Relaxed point defects in CoPt3 (Pm-3m)

Each is one defect in a periodic cell, named by the atoms that it adds and removes. Nearby atoms may have rearranged, and its site needn't be the most stable one. Unless it was free, the lattice is the bulk crystal's, which may come from another functional.

One Co vacancy (Co11Pt36, net moment 33.8 μB), relaxed in r2SCAN:
47
Lattice="3.8708 7.7416 3.8708 3.8708 3.8708 -7.7416 -7.7416 3.8708 3.8708" pbc="T T T"
Pt 1.946 3.871 -5.817
Pt 3.871 5.794 -5.819
Pt 1.935 1.935 -3.871
Co 0 3.871 -3.871
Pt -1.947 5.817 -3.871
Pt 1.938 5.806 -3.875
Co -0.012 7.741 -3.871
Co 3.879 7.742 -3.879
Pt 5.819 9.689 -3.871
Pt 0 1.925 -1.924
Pt -1.935 3.871 -1.935
Pt 1.934 3.868 -1.934
Pt -3.871 5.817 -1.947
Pt -0.003 5.807 -1.938
Pt 3.871 5.806 -1.935
Pt -1.947 7.74 -1.947
Pt 1.938 7.742 -1.938
Pt -0.003 9.674 -1.936
Pt 3.875 9.678 -1.938
Pt 1.934 11.615 -1.934
Pt -1.924 1.925 0
Co -3.871 3.871 0
Co 0.001 3.859 0.001
Pt -1.938 5.807 -0.003
Pt 1.936 5.809 0.003
Co -3.871 7.741 -0.012
Co 0 7.742 0
Co 3.871 7.742 0.012
Pt -1.936 9.674 -0.003
Pt 1.938 9.676 0.003
Co -0.001 11.624 -0.001
Pt -3.871 1.935 1.935
Pt -5.817 3.871 1.946
Pt -1.934 3.868 1.934
Pt 1.935 3.871 1.935
Pt -3.875 5.806 1.938
Pt 0.003 5.809 1.936
Pt -1.938 7.742 1.938
Pt 1.947 7.743 1.947
Pt 0.003 9.676 1.938
Pt -1.934 11.615 1.934
Pt -5.819 5.794 3.871
Pt -1.935 5.806 3.871
Co -3.879 7.742 3.879
Co 0.012 7.742 3.871
Pt -1.938 9.678 3.875
Pt -3.871 9.689 5.819
